Relaxed point defects in CdGa4Sb4S (R3m)

Each is one defect in a periodic cell, named by the atoms that it adds and removes. Nearby atoms may have rearranged, and its site needn't be the most stable one. Unless it was free, the lattice is the bulk crystal's, which may come from another functional.

One interstitial Al atom (AlCd7Ga28S7Sb28, charge +2, atomic moments summing to 0.5 μB), relaxed in r2SCAN+rVV10:
71
Lattice="-8.5777 -7.4285 0 2.1444 -11.1427 0 0 -2.4762 17.4599" pbc="T T T"
Cd -4.291 -7.424 0.037
Cd -2.146 -3.688 0.049
Cd -4.295 -14.86 0.085
Cd -2.14 -11.15 0.054
Cd 2.131 -11.151 0.054
Cd -6.433 -11.139 0.073
Cd -0.007 -7.432 0.079
S -6.445 -16.109 0.904
S -4.282 -12.383 0.902
S -0.003 -12.375 0.908
S -6.436 -8.659 0.89
S -2.153 -8.679 0.893
S -4.282 -4.947 0.889
S -0.007 -4.943 0.892
Ga -6.449 -16.09 3.226
Ga -4.298 -12.369 3.221
Ga -0.019 -12.363 3.232
Ga -2.164 -8.668 3.213
Ga -6.443 -8.649 3.211
Ga -4.302 -4.94 3.211
Ga -0.012 -4.936 3.214
Sb -6.436 -13.62 4.067
Sb -2.151 -13.624 4.069
Sb -4.299 -9.907 4.085
Sb -0.008 -9.902 4.085
Sb -6.436 -6.189 4.077
Sb -2.146 -6.198 4.053
Sb 0 -2.469 4.062
Ga -4.297 -17.328 6.723
Ga -6.44 -13.61 6.711
Ga -2.174 -13.603 6.707
Ga -4.299 -9.893 6.734
Ga -0.011 -9.9 6.728
Ga -2.149 -6.206 6.692
Ga 0.014 -2.456 6.7
Sb -2.14 -3.72 7.518
Sb -6.435 -18.576 7.602
Sb -4.289 -14.865 7.603
Sb -6.434 -11.151 7.6
Sb -2.143 -11.149 7.603
Sb -4.285 -7.424 7.604
Sb 0.006 -7.429 7.599
Ga -6.422 -18.561 10.241
Ga -4.312 -14.838 10.242
Ga -6.426 -11.101 10.237
Ga -2.179 -11.147 10.237
Ga -4.265 -7.434 10.241
Ga -0.003 -7.438 10.238
Ga -2.143 -3.707 10.152
Sb -6.428 -16.104 11.138
Sb -4.301 -12.384 11.13
Sb 0.004 -12.371 11.148
Sb -2.126 -8.685 11.123
Sb -6.415 -8.649 11.124
Sb 0.031 -4.964 11.14
Sb -2.149 -16.102 11.153
Al -2.141 -3.747 12.991
Ga -6.415 -8.702 13.747
Ga -2.187 -8.658 13.745
Ga -6.445 -16.094 13.766
Ga -4.273 -12.323 13.754
Ga -0.008 -12.248 13.849
Ga 0.151 -5.042 13.843
Ga -2.321 -16.164 13.86
Sb -2.162 -13.626 14.711
Sb -4.279 -9.896 14.721
Sb -2.147 -6.192 14.702
Sb 0.024 -2.505 14.708
Sb -4.406 -17.429 14.765
Sb -6.291 -13.673 14.754
Sb -0.016 -9.803 14.758

One interstitial Mg atom (Cd7Ga28MgS7Sb28, charge +2), relaxed in r2SCAN+rVV10:
71
Lattice="-8.5777 -7.4285 0 2.1444 -11.1427 0 0 -2.4762 17.4599" pbc="T T T"
Cd -4.29 -7.442 0.03
Cd -2.15 -3.715 0.047
Cd -4.284 -14.868 0.065
Cd -6.443 -11.152 0.067
Cd -2.141 -11.163 0.056
Cd -0.007 -7.45 0.062
Cd -0.013 -0.021 0.056
S -6.437 -16.116 0.889
S -4.287 -12.396 0.896
S -0.004 -12.396 0.901
S -6.436 -8.677 0.887
S -2.15 -8.689 0.89
S -4.284 -4.967 0.89
S -0.008 -4.964 0.889
Ga -6.447 -16.098 3.21
Ga -4.301 -12.379 3.215
Ga -0.019 -12.376 3.223
Ga -6.446 -8.661 3.207
Ga -2.164 -8.674 3.21
Ga -4.303 -4.952 3.209
Ga -0.015 -4.949 3.21
Sb -6.438 -13.632 4.059
Sb -2.151 -13.634 4.066
Sb -4.298 -9.916 4.076
Sb -0.005 -9.911 4.074
Sb -6.438 -6.2 4.069
Sb -2.148 -6.207 4.057
Sb -0.004 -2.483 4.058
Ga -4.3 -17.342 6.714
Ga -6.445 -13.625 6.701
Ga -2.179 -13.617 6.707
Ga -4.301 -9.908 6.723
Ga -0.013 -9.91 6.717
Ga -2.155 -6.227 6.699
Ga 0.015 -2.47 6.698
Sb -2.141 -3.736 7.523
Sb -6.438 -18.589 7.598
Sb -4.296 -14.879 7.597
Sb -6.434 -11.166 7.596
Sb -2.144 -11.16 7.6
Sb -4.292 -7.443 7.604
Sb 0.005 -7.445 7.597
Ga -2.145 -3.723 10.132
Ga -6.42 -18.577 10.239
Ga -4.312 -14.847 10.235
Ga -2.184 -11.154 10.236
Ga -6.431 -11.12 10.232
Ga -4.277 -7.454 10.24
Ga -0.004 -7.463 10.236
Sb -6.422 -16.12 11.128
Sb -2.16 -16.121 11.124
Sb -4.302 -12.398 11.126
Sb 0 -12.379 11.137
Sb -6.422 -8.673 11.127
Sb -2.132 -8.695 11.123
Sb 0.037 -4.992 11.134
Mg -2.127 -3.739 12.946
Ga -2.182 -8.677 13.748
Ga -2.28 -16.162 13.836
Ga -6.422 -16.116 13.756
Ga -4.285 -12.349 13.752
Ga -6.41 -8.714 13.752
Ga -0.016 -12.259 13.859
Ga 0.136 -5.048 13.856
Sb -4.348 -17.427 14.74
Sb -6.319 -13.689 14.742
Sb -2.169 -13.631 14.719
Sb -4.275 -9.923 14.714
Sb -0.003 -9.828 14.735
Sb -2.139 -6.228 14.711
Sb 0.029 -2.502 14.718

One interstitial Mg atom (Cd7Ga28MgS7Sb28), relaxed in r2SCAN+rVV10:
71
Lattice="-8.5777 -7.4285 0 2.1444 -11.1427 0 0 -2.4762 17.4599" pbc="T T T"
Cd 1.15 -11.975 0.729
S -6.227 -15.878 0.889
S -4.445 -12.251 0.949
S -6.058 -8.66 0.9
S -1.91 -8.689 0.939
S -4.414 -5.13 0.923
S -0.038 -4.917 0.898
S -1.099 -13.007 1.264
Ga -6.418 -16.075 3.191
Ga -6.406 -8.649 3.192
Ga -2.131 -8.649 3.247
Ga -4.35 -4.98 3.235
Ga -0.041 -4.924 3.214
Ga -4.356 -12.359 3.257
Ga -0.241 -12.482 3.403
Sb 0.011 -9.938 4.041
Sb -0.032 -2.439 4.01
Sb -6.486 -13.621 4.107
Sb -4.274 -9.897 4.12
Sb -6.463 -6.217 4.122
Sb -2.162 -6.174 4.088
Sb -2.329 -13.72 4.288
Ga -6.445 -13.608 6.75
Ga 0.013 -9.9 6.706
Ga -2.134 -6.17 6.739
Ga 0.007 -2.45 6.684
Ga -4.303 -17.335 6.771
Ga -4.27 -9.89 6.762
Ga -2.213 -13.653 6.895
Sb -6.434 -18.582 7.641
Sb -6.423 -11.136 7.614
Sb -2.118 -11.146 7.649
Sb -4.264 -7.413 7.619
Sb 0.009 -7.435 7.635
Sb -2.116 -3.706 7.623
Sb -4.341 -14.893 7.717
Ga -6.411 -18.557 10.293
Ga -4.286 -14.855 10.345
Ga -6.411 -11.114 10.266
Ga -2.088 -11.125 10.302
Ga -4.232 -7.386 10.254
Ga 0.036 -7.39 10.296
Ga -2.096 -3.689 10.272
Sb -6.358 -8.634 11.109
Sb -6.412 -16.099 11.196
Sb -2.089 -16.074 11.157
Sb -4.248 -12.364 11.153
Sb 0.059 -12.387 11.21
Sb -2.094 -8.648 11.153
Sb 0.045 -4.923 11.197
Ga -6.365 -8.611 13.736
Ga -6.372 -16.058 13.836
Ga -2.075 -16.044 13.803
Ga -4.206 -12.326 13.802
Ga -2.074 -8.599 13.79
Ga 0.117 -12.348 13.873
Ga 0.083 -4.846 13.86
Sb -4.195 -17.301 14.688
Sb -6.353 -13.579 14.682
Sb -2.057 -13.582 14.703
Sb -4.205 -9.852 14.66
Sb 0.065 -9.867 14.696
Sb -2.06 -6.141 14.702
Sb -8.416 -9.815 14.797
Cd -2.298 -13.568 17.447
Cd -6.536 -13.547 17.434
Cd -3.947 -9.983 17.408
Cd 0.149 -9.85 17.444
Mg -7.492 -9.353 17.434
Cd -2.28 -6.392 17.437
Cd -4.124 -17.092 17.456

One interstitial Mg atom (Cd7Ga28MgS7Sb28, charge +1, atomic moments summing to 0.5 μB), loosely relaxed in r2SCAN+rVV10:
71
Lattice="-8.5777 -7.4285 0 2.1444 -11.1427 0 0 -2.4762 17.4599" pbc="T T T"
Cd -4.358 -14.473 0.049
Cd -2.171 -11.124 0.027
Cd -4.007 -7.645 0.039
Cd 0.122 -7.426 0.019
Cd -2.334 -3.977 0.017
S -6.296 -16.056 0.893
S -6.391 -8.564 0.902
S -4.552 -5.109 0.872
S -0.058 -4.97 0.927
S -0.366 -12.677 1.04
S -4.376 -12.156 0.996
S -1.95 -8.709 0.994
Ga -6.423 -16.071 3.224
Ga -4.379 -4.96 3.223
Ga -0.033 -4.929 3.247
Ga -0.092 -12.399 3.328
Ga -4.35 -12.32 3.32
Ga -6.464 -8.598 3.262
Ga -2.138 -8.639 3.316
Sb -6.471 -13.617 4.127
Sb -4.313 -9.853 4.142
Sb 0.018 -9.906 4.105
Sb -2.182 -6.15 4.099
Sb -0.019 -2.457 4.096
Sb -4.326 -17.316 4.186
Sb -2.223 -13.645 4.152
Ga -4.313 -17.321 6.83
Ga -6.457 -13.609 6.78
Ga -2.185 -13.642 6.796
Ga -4.3 -9.88 6.794
Ga 0.006 -9.901 6.758
Ga -2.162 -6.171 6.758
Ga -0.01 -2.462 6.757
Sb -2.137 -11.154 7.631
Sb -6.441 -18.585 7.677
Sb -4.316 -14.856 7.694
Sb -6.437 -11.14 7.658
Sb -4.283 -7.414 7.668
Sb -0.011 -7.434 7.651
Sb -2.145 -3.711 7.654
Ga -6.439 -18.567 10.323
Ga -4.293 -14.849 10.33
Ga -6.433 -11.134 10.306
Ga -2.131 -11.144 10.284
Ga -4.264 -7.406 10.308
Ga -0.005 -7.423 10.308
Ga -2.141 -3.702 10.304
Sb -6.426 -16.099 11.185
Sb -2.13 -16.091 11.193
Sb -4.272 -12.374 11.178
Sb 0.016 -12.389 11.21
Sb -6.402 -8.657 11.166
Sb -2.133 -8.684 11.181
Sb 0.009 -4.953 11.177
Ga -6.437 -16.087 13.821
Ga -2.113 -16.074 13.835
Ga -4.264 -12.365 13.818
Ga -6.377 -8.634 13.809
Ga -2.116 -8.62 13.819
Ga 0.04 -4.905 13.821
Ga -0.005 -12.345 13.865
Sb -4.262 -17.313 14.746
Sb -6.4 -13.615 14.697
Sb -2.124 -13.616 14.737
Sb -4.241 -9.9 14.737
Sb 0.015 -9.887 14.731
Sb -2.105 -6.171 14.732
Sb 0.054 -2.421 14.775
Mg -6.793 -8.817 17.094
Cd -0.341 -3.753 17.221
Cd -6.56 -13.594 17.444
